Relaxed surfaces of Ge7GaZr6Sc3Te (Pmmn)

Miller indices refer to the conventional cell with roughly a = 3.9 Å, b = 3.9 Å, c = 46.9 Å. A slab's termination, or an adsorbate's site, needn't be the most stable one. Unless it was free, the lattice is the bulk crystal's, which may come from another functional.

A (001) slab (2 Ga, 14 Ge, 6 Sc, 2 Te and 12 Zr atoms), relaxed in r2SCAN+rVV10:
36
Lattice="3.8433 0 0 0 3.8794 0 0 0 59.1544" pbc="T T F"
Te 0.961 0.97 7.451
Sc 2.882 2.91 8.349
Sc 0.961 0.97 10.503
Ga 2.882 2.91 11.039
Ge 0.961 2.91 12.763
Zr 2.882 0.97 13.348
Zr 0.961 2.91 15.55
Ge 2.882 0.97 16.081
Ge 0.961 0.97 17.87
Sc 2.882 2.91 18.359
Zr 0.961 0.97 20.62
Ge 2.882 2.91 21.065
Ge 0.961 2.91 22.904
Zr 2.882 0.97 23.426
Zr 0.961 2.91 25.634
Ge 2.882 0.97 26.154
Ge 0.961 0.97 27.946
Zr 2.882 2.91 28.484
Zr 0.961 0.97 30.67
Ge 2.882 2.91 31.209
Ge 0.961 2.91 33
Zr 2.882 0.97 33.521
Zr 0.961 2.91 35.729
Ge 2.882 0.97 36.251
Ge 0.961 0.97 38.09
Zr 2.882 2.91 38.535
Sc 0.961 0.97 40.796
Ge 2.882 2.91 41.284
Ge 0.961 2.91 43.073
Zr 2.882 0.97 43.605
Zr 0.961 2.91 45.806
Ge 2.882 0.97 46.392
Ga 0.961 0.97 48.115
Sc 2.882 2.91 48.652
Sc 0.961 0.97 50.806
Te 2.882 2.91 51.703

A (112) slab (8 Ga, 56 Ge, 24 Sc, 8 Te and 48 Zr atoms), relaxed in r2SCAN+rVV10:
144
Lattice="5.4608 0 0 -0.051 47.2403 0 0 0 25.8427" pbc="T T F"
Ge -0.005 35.792 7.521
Ge 4.248 3.656 7.831
Sc 2.647 36.334 7.788
Ge 2.731 39.063 7.833
Zr 5.407 38.459 8.059
Zr 1.445 4.193 8.194
Ge 1.509 6.903 8.181
Te 5.362 22.175 8.238
Ge 1.321 30.666 8.158
Ga 2.831 18.683 8.268
Zr 4.166 6.301 8.418
Ge 3.989 33.897 8.409
Sc 0.011 19.268 8.47
Te 2.623 25.462 8.535
Zr 3.994 31.219 8.485
Ge 0.087 45.798 8.534
Sc 2.622 21.392 8.694
Zr 1.242 33.38 8.727
Ge 2.803 1.748 8.766
Ge 4.188 13.665 8.929
Zr 2.741 46.288 8.905
Zr 0.072 1.273 9.092
Ga 5.328 28.806 9.119
Ge 1.362 40.749 9.135
Sc 5.349 26.022 9.157
Zr 1.392 14.192 9.28
Ge 1.324 16.902 9.287
Sc 2.575 28.289 9.324
Ge 4.12 43.841 9.445
Ge 0.075 8.591 9.488
Zr 4.049 16.34 9.529
Zr 4.087 41.077 9.56
Ge 2.767 11.745 9.828
Zr 1.374 43.423 9.785
Zr 2.792 8.936 9.873
Sc 0.02 11.274 10.112
Sc 5.389 35.984 10.348
Ge 2.679 35.453 10.356
Zr 2.677 38.217 10.587
Ge 1.432 3.347 10.734
Zr 4.144 3.864 10.703
Ge -0.034 38.666 10.713
Zr 1.401 6.084 10.942
Ge 4.054 30.264 10.994
Zr 1.316 30.874 11.005
Ge 4.147 6.58 11.077
Ga -0.019 18.521 11.103
Sc 2.686 19.046 11.078
Sc 5.436 21.271 11.179
Zr 4.035 33.037 11.292
Te 2.708 22.067 11.445
Ge 1.296 33.559 11.43
Ge 2.734 45.448 11.429
Zr -0.024 45.968 11.397
Sc 2.727 25.651 11.585
Zr 2.768 0.923 11.673
Te -0.007 24.845 11.712
Ge 0.029 1.419 11.805
Ge 1.409 13.358 11.817
Zr 4.118 13.9 11.798
Sc -0.006 27.876 11.92
Zr 1.366 16.085 12.112
Ga 2.702 28.343 12.079
Zr 1.336 40.839 12.129
Ge 4.09 16.668 12.234
Ge 4.062 40.333 12.164
Zr 4.072 43.045 12.354
Ge 2.781 8.278 12.509
Zr 0.059 8.711 12.489
Ge 1.339 43.531 12.499
Sc 2.794 10.954 12.699
Ge 0.049 11.427 12.837
Ge 5.411 35.183 13.006
Sc 2.667 35.655 13.144
Ge 4.122 3.078 13.343
Ge 2.68 38.331 13.333
Zr 5.402 37.898 13.354
Zr 1.389 3.565 13.489
Ge 1.371 29.941 13.609
Zr 4.125 5.77 13.713
Ge 1.399 6.276 13.679
Zr 4.094 30.524 13.731
Ga 2.758 18.267 13.764
Sc 0.006 18.733 13.923
Zr 1.343 32.709 14.044
Ge 4.052 33.251 14.026
Ge -0.029 45.19 14.038
Te 0.007 21.764 14.131
Zr 2.693 45.686 14.17
Sc 2.734 20.958 14.258
Zr 0.024 0.641 14.446
Ge 2.727 1.161 14.414
Ge 4.165 13.05 14.412
Te 2.753 24.542 14.398
Zr 1.426 13.572 14.551
Sc 0.025 25.338 14.664
Ga 0.019 28.088 14.74
Zr 4.144 15.735 14.838
Ge 1.407 16.345 14.849
Sc 2.775 27.563 14.765
Ge 1.314 40.029 14.766
Zr 4.059 40.525 14.9
Ge 0.034 7.943 15.13
Zr 1.317 42.745 15.139
Ge 4.028 43.262 15.108
Zr 2.784 8.392 15.256
Sc 0.071 10.625 15.494
Ge 2.781 11.156 15.486
Sc -0.02 35.335 15.73
Ge 2.694 34.864 16.015
Zr 2.669 37.673 15.97
Zr 4.087 3.186 16.058
Zr 1.374 5.532 16.283
Zr 1.412 30.269 16.313
Ge 1.341 2.768 16.398
Ge 5.386 38.019 16.354
Sc 2.885 18.32 16.519
Ge 4.137 29.707 16.556
Zr 4.069 32.417 16.563
Ge 4.098 5.86 16.708
Ga 0.133 17.803 16.723
Sc 0.112 20.587 16.686
Zr 5.389 45.336 16.751
Zr 2.72 0.321 16.938
Ge 1.273 32.944 16.914
Zr 4.219 13.229 17.115
Sc 2.839 25.217 17.149
Ge 2.658 44.861 17.077
Ge 5.373 0.811 17.309
Te 2.838 21.147 17.307
Ge 1.471 12.712 17.433
Zr 1.467 15.39 17.357
Sc -0.011 27.341 17.372
Zr 1.295 40.308 17.425
Te 0.099 24.434 17.604
Ga 2.63 27.926 17.574
Zr 4.016 42.416 17.648
Ge 4.139 15.943 17.684
Ge 3.952 39.706 17.662
Zr 0.054 8.15 17.784
Ge 2.73 7.546 18.01
Ge 1.213 42.953 18.012
Sc 2.814 10.275 18.054
Ge 0.005 10.817 18.321

A (113) slab (8 Ga, 56 Ge, 24 Sc, 8 Te and 48 Zr atoms), relaxed in r2SCAN+rVV10 with the first 54 atoms held:
144
Lattice="5.4608 0 0 2.6538 47.6332 0 0 0 26.0146" pbc="T T F"
Zr 5.397 2.247 11.134
Ge 3.968 41.993 11.143
Ge 2.667 2.785 11.228
Zr 6.698 42.514 11.234
Ga 2.641 19.919 11.447
Sc 5.371 20.421 11.535
Ge 5.346 36.803 11.623
Zr 3.968 44.683 11.612
Sc 2.616 37.282 11.706
Ge 6.698 45.203 11.703
Ge 4.019 14.706 11.923
Sc 2.641 22.589 11.913
Zr 1.289 15.23 12.014
Te 5.371 23.392 12.053
Ge 6.724 31.534 12.088
Zr 5.346 39.512 12.095
Zr 3.994 32.111 12.189
Ge 2.616 39.95 12.172
Ge 5.397 9.561 12.41
Zr 4.019 17.4 12.393
Zr 2.667 10 12.487
Ge 1.289 17.977 12.494
Te 2.641 26.12 12.529
Zr 6.724 34.281 12.568
Sc 5.371 26.923 12.669
Ge 3.994 34.805 12.66
Ge 1.314 4.308 12.879
Sc 5.397 12.229 12.876
Zr 4.045 4.828 12.97
Ge 2.667 12.708 12.96
Sc 2.641 29.09 13.048
Ga 5.371 29.592 13.135
Zr 1.314 6.997 13.349
Ge 4.045 7.518 13.44
Ge 5.346 46.726 13.355
Zr 8.076 47.264 13.449
Zr 2.692 1.778 13.823
Ge 6.724 41.524 13.832
Ge 5.423 2.316 13.917
Zr 3.994 42.044 13.923
Ga 5.397 19.449 14.136
Sc 2.667 19.952 14.224
Ge 2.641 36.334 14.312
Zr 6.724 44.213 14.302
Sc 5.371 36.812 14.396
Ge 3.994 44.734 14.393
Ge 1.314 14.236 14.612
Sc 5.397 22.119 14.602
Zr 4.045 14.761 14.704
Te 2.667 22.922 14.743
Ge 4.019 31.064 14.778
Zr 2.641 39.042 14.785
Zr 6.749 31.641 14.879
Ge 5.371 39.48 14.861
Ge 1.434 5.229 7.409
Zr 4.091 5.757 7.794
Ge 2.793 0.058 7.876
Ge 4.141 8.466 7.976
Ge 5.443 3.256 8.249
Zr 1.339 7.841 8.163
Zr 5.446 0.544 8.26
Ge 6.786 42.492 8.348
Zr 2.712 2.754 8.528
Ga 5.469 20.231 8.691
Zr 3.981 42.989 8.706
Ge 4.005 45.701 8.711
Sc 2.652 20.807 8.898
Te 2.548 23.72 8.941
Ge 2.691 37.267 8.875
Zr 6.727 45.197 9.001
Ge 1.345 15.139 9.122
Sc 5.348 37.778 9.11
Ge 5.342 40.51 9.206
Sc 5.269 22.91 9.279
Ge 3.991 32.075 9.323
Ge 2.684 10.043 9.446
Zr 4.013 15.662 9.457
Te 5.262 26.868 9.498
Zr 2.584 40.004 9.473
Ge 3.968 18.379 9.6
Zr 6.667 32.622 9.649
Ge 6.677 35.313 9.698
Zr 5.4 10.387 9.823
Zr 1.231 17.8 9.796
Ge 5.378 13.184 9.994
Zr 3.927 34.781 9.963
Sc 2.525 27.404 10.058
Sc 2.626 12.693 10.215
Ga 2.533 30.162 10.209
Ge 4.095 4.747 10.252
Zr 1.342 5.282 10.291
Sc 5.242 29.654 10.37
Zr 2.697 0.077 10.748
Zr 4.055 7.469 10.684
Ge 2.647 47.17 10.721
Ge 1.339 7.98 10.82
Ge 2.648 9.066 15.032
Zr 1.324 16.906 15.077
Ge 4.044 17.506 15.132
Zr 5.402 9.522 15.164
Te 5.411 25.624 15.296
Zr 4.029 33.823 15.254
Ge 6.742 34.361 15.284
Sc 2.684 11.737 15.547
Sc 2.683 26.438 15.54
Zr 1.315 4.268 15.598
Ge 5.392 12.276 15.607
Sc 5.441 28.645 15.773
Ga 2.676 29.172 15.831
Ge 4.028 3.82 15.873
Zr 4.036 6.589 15.979
Zr 5.332 46.744 16.061
Ge 2.594 46.247 16.345
Zr 5.41 1.333 16.356
Ge 1.298 6.911 16.392
Zr 6.7 41.559 16.529
Ge 2.605 1.811 16.713
Ge 3.968 41.076 16.82
Zr 3.969 43.775 16.845
Sc 5.529 19.376 16.893
Ga 2.779 18.868 17.045
Sc 2.685 36.394 17.036
Sc 2.783 21.618 17.209
Ge 6.625 44.258 17.188
Zr 1.386 14.264 17.305
Ge 5.389 35.877 17.259
Zr 5.356 38.615 17.35
Zr 4.09 31.28 17.475
Ge 4.1 13.729 17.566
Zr 4.101 16.419 17.59
Zr 2.69 9.126 17.677
Ge 6.814 30.705 17.683
Ge 2.575 39.102 17.671
Te 5.509 22.157 17.78
Zr 6.76 33.419 17.776
Ge 5.369 8.491 17.851
Ge 1.318 16.96 17.937
Sc 5.432 11.228 18.091
Sc 5.509 26.184 18.062
Ge 3.959 33.933 18.139
Ge 2.625 11.769 18.376
Te 2.768 25.374 18.448
Sc 2.663 28.292 18.403
Ga 5.309 28.869 18.612

A (113) slab (8 Ga, 56 Ge, 24 Sc, 8 Te and 48 Zr atoms), relaxed in r2SCAN+rVV10 with the first 58 atoms held:
144
Lattice="5.4608 0 0 2.6538 47.6332 0 0 0 25.8433" pbc="T T F"
Ge 4.07 13.767 10.97
Sc 2.692 21.65 10.96
Zr 1.34 14.291 11.061
Te 5.423 22.453 11.1
Ge 6.775 30.595 11.135
Zr 5.397 38.573 11.142
Zr 4.045 31.172 11.236
Ge 2.667 39.011 11.219
Zr 4.07 16.461 11.44
Ge 5.448 8.622 11.457
Zr 2.718 9.061 11.534
Ge 1.34 17.038 11.541
Te 2.692 25.181 11.576
Zr 6.775 33.342 11.615
Sc 5.423 25.984 11.716
Ge 4.045 33.866 11.706
Ge 1.365 3.369 11.926
Sc 5.448 11.29 11.923
Zr 4.096 3.889 12.017
Ge 2.718 11.769 12.007
Sc 2.692 28.151 12.095
Ga 5.423 28.653 12.182
Zr 1.365 6.058 12.396
Ge 5.397 45.787 12.402
Ge 4.096 6.579 12.486
Zr 2.667 46.325 12.495
Zr 2.743 0.839 12.87
Ge 6.775 40.585 12.879
Ge 5.474 1.377 12.964
Zr 4.045 41.105 12.97
Ga 5.448 18.51 13.183
Sc 2.718 19.013 13.271
Zr 6.775 43.274 13.349
Ge 2.692 35.395 13.359
Sc 5.423 35.873 13.443
Ge 4.045 43.795 13.44
Sc 5.448 21.18 13.649
Ge 1.365 13.297 13.659
Zr 4.096 13.822 13.751
Te 2.718 21.983 13.79
Ge 4.07 30.125 13.825
Zr 2.692 38.103 13.832
Zr 6.8 30.702 13.926
Ge 5.423 38.541 13.908
Ge 2.743 8.153 14.147
Zr 1.365 15.992 14.13
Zr 5.474 8.591 14.223
Ge 4.096 16.569 14.23
Te 5.448 24.711 14.266
Zr 4.07 32.873 14.305
Sc 2.718 25.514 14.406
Ge 6.8 33.397 14.396
Ge 4.121 2.9 14.616
Sc 2.743 10.821 14.613
Zr 1.391 3.42 14.707
Ge 5.474 11.299 14.696
Sc 5.448 27.681 14.784
Ga 2.718 28.184 14.872
Ge 6.865 41.538 7.416
Ga 5.506 19.276 7.732
Zr 4.065 42.072 7.805
Ge 2.755 36.329 7.916
Sc 2.691 19.855 7.955
Te 2.59 22.768 7.989
Ge 4.142 44.781 7.978
Ge 1.396 14.19 8.167
Sc 5.41 36.837 8.184
Zr 6.799 44.155 8.169
Sc 5.31 21.955 8.327
Ge 5.407 39.573 8.277
Ge 4.048 31.134 8.37
Zr 4.057 14.71 8.499
Te 5.312 25.928 8.54
Zr 2.657 39.06 8.525
Ge 2.78 9.007 8.647
Ge 4.005 17.423 8.638
Zr 6.724 31.68 8.695
Ge 6.74 34.369 8.743
Zr 1.267 16.848 8.844
Zr 5.459 9.495 8.971
Zr 3.99 33.838 9.01
Ge 4.188 3.844 9.132
Ge 5.429 12.241 9.055
Sc 2.576 26.465 9.103
Sc 2.671 11.718 9.275
Ga 2.586 29.223 9.254
Sc 5.294 28.714 9.416
Ge 2.701 46.371 9.439
Zr 1.382 4.323 9.476
Ge 1.388 7.03 9.492
Zr 4.117 6.545 9.787
Zr 5.419 46.703 9.851
Ge 2.765 1.838 9.973
Zr 5.48 1.388 10.248
Ge 4.057 41.039 10.257
Zr 6.776 41.572 10.303
Ga 2.681 18.937 10.501
Sc 5.373 19.456 10.574
Ge 5.435 35.828 10.695
Sc 2.68 36.355 10.733
Zr 4.061 43.759 10.676
Ge 6.818 44.274 10.822
Ge 2.621 45.319 15.018
Zr 4.116 5.603 15.09
Ge 1.367 6.132 15.117
Zr 5.376 45.845 15.162
Zr 5.448 0.385 15.543
Ge 2.695 0.93 15.591
Zr 6.758 40.586 15.586
Sc 5.577 18.449 15.95
Ge 4.018 40.148 15.874
Zr 4.017 42.903 16
Ga 2.825 17.942 16.112
Sc 2.736 35.443 16.096
Sc 2.833 20.701 16.264
Ge 5.44 34.919 16.313
Zr 1.43 13.322 16.354
Zr 5.412 37.674 16.394
Ge 6.734 43.237 16.398
Zr 4.129 30.305 16.521
Ge 4.141 12.791 16.615
Zr 4.15 15.481 16.67
Ge 6.854 29.726 16.721
Ge 2.63 38.155 16.719
Zr 2.765 8.101 16.841
Te 5.557 21.235 16.826
Zr 6.807 32.443 16.863
Ge 1.367 16.027 16.996
Sc 5.552 25.194 17.04
Ge 5.47 7.596 17.107
Sc 5.468 10.327 17.209
Ge 4.01 32.965 17.197
Zr 4.083 2.915 17.316
Ge 2.665 10.838 17.443
Te 2.812 24.382 17.379
Sc 2.711 27.297 17.42
Ge 1.349 2.406 17.591
Zr 1.365 5.121 17.574
Ga 5.356 27.874 17.629
Zr 2.629 45.451 17.67
Ge 5.287 44.826 17.865
Ge 4.02 5.614 17.962
Zr 5.346 47.532 18.042
Ge 5.352 0.433 18.426

A (111) slab (8 Ga, 56 Ge, 24 Sc, 8 Te and 48 Zr atoms), relaxed in r2SCAN+rVV10:
144
Lattice="5.4608 0 0 2.7049 47.003 0 0 0 25.7418" pbc="T T F"
Te 2.586 25.463 6.9
Sc 5.301 26.159 7.513
Ge 4.239 3.55 7.596
Sc 2.692 28.259 7.648
Ga 5.51 28.879 7.551
Ge 1.493 6.808 7.79
Zr 1.436 4.104 7.934
Ge 2.77 35.447 8.012
Zr 4.151 6.219 8.057
Ge 4.15 13.562 8.204
Sc 5.424 36.014 8.241
Ge 5.504 38.739 8.156
Ge 1.364 16.855 8.437
Zr 2.719 38.15 8.415
Zr 1.351 14.142 8.538
Ge 2.845 45.502 8.54
Ge 2.798 1.693 8.623
Zr 4.039 16.223 8.663
Ge 4.017 30.424 8.881
Zr 5.498 46.008 8.887
Zr 5.528 1.236 8.972
Ge 5.514 8.548 9.026
Ge 6.755 33.599 8.987
Ge 2.726 11.713 9.215
Zr 6.747 30.896 9.211
Zr 4.019 33.14 9.328
Zr 2.769 8.913 9.392
Ge 4.132 40.488 9.379
Sc 5.443 11.25 9.517
Ge 6.881 43.591 9.542
Ga 5.367 18.501 9.73
Te 2.667 21.867 9.696
Zr 6.855 40.837 9.786
Sc 2.67 25.765 9.944
Zr 4.136 43.191 9.903
Sc 2.617 18.972 10.009
Te 5.402 24.876 10.066
Sc 5.393 21.258 10.253
Sc 5.391 27.966 10.254
Ga 2.685 28.47 10.379
Ge 1.425 3.386 10.513
Zr 4.136 3.9 10.456
Zr 1.39 6.128 10.591
Ge 4.135 6.627 10.701
Sc 2.705 35.79 10.824
Ge 5.457 35.262 10.859
Zr 5.447 38.036 10.948
Ge 1.401 13.414 11.11
Zr 4.113 13.953 11.065
Ge 2.736 38.489 11.053
Zr 1.382 16.137 11.215
Ge 4.118 16.732 11.303
Ge 5.491 45.296 11.449
Zr 2.733 45.813 11.392
Zr 2.766 1.016 11.566
Ge 5.488 1.516 11.674
Ge 6.785 30.094 11.805
Zr 4.062 30.696 11.786
Zr 6.805 32.898 11.912
Zr 5.506 8.824 12.013
Ge 4.063 33.417 12.016
Ge 2.766 8.39 12.056
Sc 2.78 11.071 12.115
Ge 5.494 11.553 12.232
Ge 6.829 40.229 12.425
Zr 4.102 40.73 12.366
Zr 6.834 42.945 12.487
Sc 5.515 18.926 12.627
Ge 4.101 43.435 12.61
Ga 2.761 18.436 12.712
Sc 2.774 21.181 12.692
Te 2.716 24.734 12.753
Te 5.5 21.952 12.988
Sc 5.443 25.505 13.05
Ga 5.456 28.25 13.03
Ge 4.116 3.25 13.132
Sc 2.702 27.76 13.115
Zr 1.382 3.74 13.255
Ge 1.388 6.457 13.317
Zr 4.115 5.956 13.375
Ge 2.723 35.133 13.51
Sc 5.437 35.614 13.627
Ge 4.153 13.268 13.726
Zr 2.71 37.862 13.728
Ge 5.45 38.295 13.686
Zr 1.412 13.788 13.83
Ge 1.431 16.592 13.937
Zr 4.155 15.99 13.956
Ge 2.729 45.17 14.068
Zr 5.451 45.67 14.175
Ge 2.726 1.39 14.293
Zr 5.484 0.873 14.35
Ge 4.099 29.954 14.438
Zr 6.835 30.549 14.526
Ge 6.816 33.272 14.631
Ge 5.48 8.197 14.689
Zr 4.103 32.733 14.677
Zr 2.77 8.65 14.794
Sc 5.512 10.896 14.918
Ge 2.76 11.424 14.883
Ge 4.082 40.059 15.041
Zr 6.827 40.558 15.151
Ge 6.792 43.299 15.228
Zr 4.08 42.786 15.285
Ga 5.532 18.216 15.363
Sc 2.826 18.719 15.488
Sc 2.823 25.428 15.489
Te 2.815 21.81 15.676
Sc 5.6 27.714 15.732
Zr 4.081 3.494 15.838
Sc 5.547 20.92 15.798
Zr 1.361 5.849 15.956
Te 5.55 24.819 16.046
Ga 2.85 28.185 16.012
Ge 1.336 3.095 16.2
Sc 2.773 35.436 16.225
Ge 4.085 6.198 16.363
Zr 4.198 13.546 16.413
Zr 5.448 37.773 16.35
Zr 1.47 15.79 16.531
Ge 5.491 34.973 16.527
Ge 2.703 38.138 16.716
Ge 1.462 13.087 16.755
Zr 2.688 45.45 16.77
Zr 2.719 0.678 16.854
Ge 4.199 16.261 16.861
Zr 4.178 30.463 17.079
Ge 5.419 44.993 17.119
Ge 5.372 1.184 17.202
Zr 6.866 32.544 17.204
Zr 5.498 8.535 17.326
Ge 6.852 29.831 17.305
Sc 2.793 10.672 17.501
Ge 4.067 33.124 17.537
Ge 2.713 7.947 17.586
Ge 5.446 11.238 17.73
Zr 4.065 40.467 17.685
Zr 6.781 42.582 17.808
Ge 6.723 39.878 17.951
Sc 5.524 18.426 18.094
Ge 3.978 43.136 18.145
Ga 2.707 17.806 18.19
Sc 2.916 20.527 18.228
Te 5.631 21.222 18.841

A (112) slab (8 Ga, 56 Ge, 24 Sc, 8 Te and 48 Zr atoms), relaxed in r2SCAN+rVV10 with the first 56 atoms held:
144
Lattice="5.4608 0 0 -0.051 47.2403 0 0 0 27.3903" pbc="T T F"
Sc 2.743 10.99 11.698
Ge 0.013 11.472 11.754
Ge -0.013 35.137 11.76
Sc 2.718 35.619 11.816
Zr -0.013 37.868 12.077
Ge 2.718 38.31 12.129
Ge 4.121 3.082 12.152
Zr 1.391 3.606 12.213
Zr 4.121 5.793 12.468
Ge 1.391 6.318 12.529
Ga 2.743 18.27 12.545
Ge 1.365 29.902 12.525
Sc 0.013 18.776 12.604
Zr 4.096 30.484 12.593
Zr 1.365 32.673 12.847
Sc 2.743 20.962 12.859
Ge 4.096 33.201 12.909
Ge -0.013 45.142 12.924
Te 0.013 21.771 12.953
Zr 2.718 45.684 12.987
Zr 0.038 0.609 13.239
Ge 2.769 1.151 13.302
Ge 4.121 13.092 13.317
Te 2.743 24.522 13.273
Zr 1.391 13.621 13.379
Sc 0.013 25.332 13.367
Zr 4.121 15.809 13.633
Sc 2.743 27.517 13.622
Ge 1.391 16.391 13.701
Ga 0.013 28.024 13.681
Ge 1.365 39.975 13.697
Zr 4.096 40.5 13.758
Zr 1.365 42.688 14.013
Ge 0.038 7.984 14.097
Zr 2.769 8.426 14.149
Ge 4.096 43.212 14.074
Sc 0.038 10.674 14.41
Ge 2.769 11.157 14.466
Ge 2.743 34.821 14.472
Sc 0.013 35.304 14.528
Zr 2.743 37.552 14.789
Ge 0.013 37.994 14.841
Ge 1.416 2.766 14.864
Zr 4.147 3.29 14.925
Zr 1.416 5.478 15.18
Ge 4.147 6.003 15.241
Ge 4.121 29.587 15.237
Ga 0.038 17.954 15.257
Sc 2.769 18.461 15.316
Zr 1.391 30.169 15.305
Sc 0.038 20.646 15.571
Zr 4.121 32.357 15.559
Ge 1.391 32.886 15.621
Ge 2.743 44.827 15.636
Te 2.769 21.456 15.665
Zr 0.013 45.369 15.699
Ge 0.121 45.758 7.421
Ge 2.899 1.79 7.793
Zr 2.779 46.317 7.773
Zr 0.097 1.166 8.018
Ge 1.451 40.617 8.173
Ge 4.126 43.838 8.372
Zr 4.105 41.13 8.532
Zr 1.391 43.345 8.683
Ge 2.799 35.436 8.99
Ge -0.002 38.689 9.142
Ge 1.438 3.445 9.16
Sc -0.005 35.96 9.194
Zr 2.702 38.201 9.436
Zr 4.164 3.853 9.562
Ge 4.215 6.625 9.71
Ge 4.093 30.285 9.733
Ga 0.116 18.418 9.776
Te 2.653 21.918 9.828
Zr 1.41 6.054 9.907
Sc 2.76 19.006 9.949
Ge 1.32 33.536 9.931
Zr 1.31 30.849 10.028
Sc 5.374 21.127 10.211
Te 5.367 25.096 10.207
Zr 4.031 33.021 10.22
Ge 2.776 45.423 10.274
Zr 0.025 45.977 10.294
Zr 2.799 0.929 10.544
Ge 1.445 13.357 10.509
Ge 0.09 1.465 10.659
Sc 2.63 25.663 10.732
Ga 2.637 28.425 10.727
Zr 4.119 13.899 10.795
Ge 4.077 16.618 10.787
Sc 5.345 27.928 10.916
Zr 1.345 16.058 11.019
Ge 4.099 40.265 11.044
Zr 1.352 40.788 11.038
Ge 2.773 8.31 11.077
Zr 4.096 42.997 11.298
Ge 1.362 43.5 11.392
Zr 0.018 8.659 11.474
Zr 2.768 0.389 15.901
Ge 1.434 12.776 15.995
Zr 4.161 13.288 16.095
Te 0.053 24.184 16.062
Ge 0.019 0.772 16.318
Zr 1.429 15.466 16.34
Sc 2.785 25.01 16.259
Ge 4.151 16.064 16.36
Sc 0.085 27.229 16.367
Ga 2.78 27.755 16.396
Zr 1.34 40.18 16.389
Zr 4.084 42.423 16.585
Ge 2.749 7.64 16.747
Ge 4.069 39.72 16.72
Zr 0.036 8.103 16.858
Ge 1.283 42.923 16.882
Sc 2.792 10.335 17.108
Ge 0.043 10.875 17.135
Sc 2.787 35.038 17.193
Ge 0.03 34.533 17.445
Zr -0.002 37.282 17.374
Zr 1.401 2.999 17.485
Ge 4.052 2.435 17.689
Ge 2.679 37.781 17.668
Zr 4.125 5.198 17.817
Zr 4.192 29.952 17.918
Sc 0.174 18.036 18.014
Zr 1.401 32.104 18.144
Ge 1.399 5.594 18.227
Ga 2.884 17.537 18.191
Sc 2.885 20.291 18.201
Ge 1.454 29.392 18.159
Ge 4.062 32.642 18.443
Zr 1.493 12.958 18.696
Te 0.15 20.864 18.739
Sc 0.151 24.897 18.792
Zr 4.21 15.126 18.875
Ge 4.208 12.441 18.991
Sc 2.765 27.023 19.014
Ge 1.426 15.682 19.191
Te 2.871 24.112 19.222
Ga 5.411 27.609 19.189
Zr 2.783 7.865 19.388
Ge 0.001 7.234 19.597
Sc 0.08 9.98 19.673
Ge 2.734 10.539 19.93
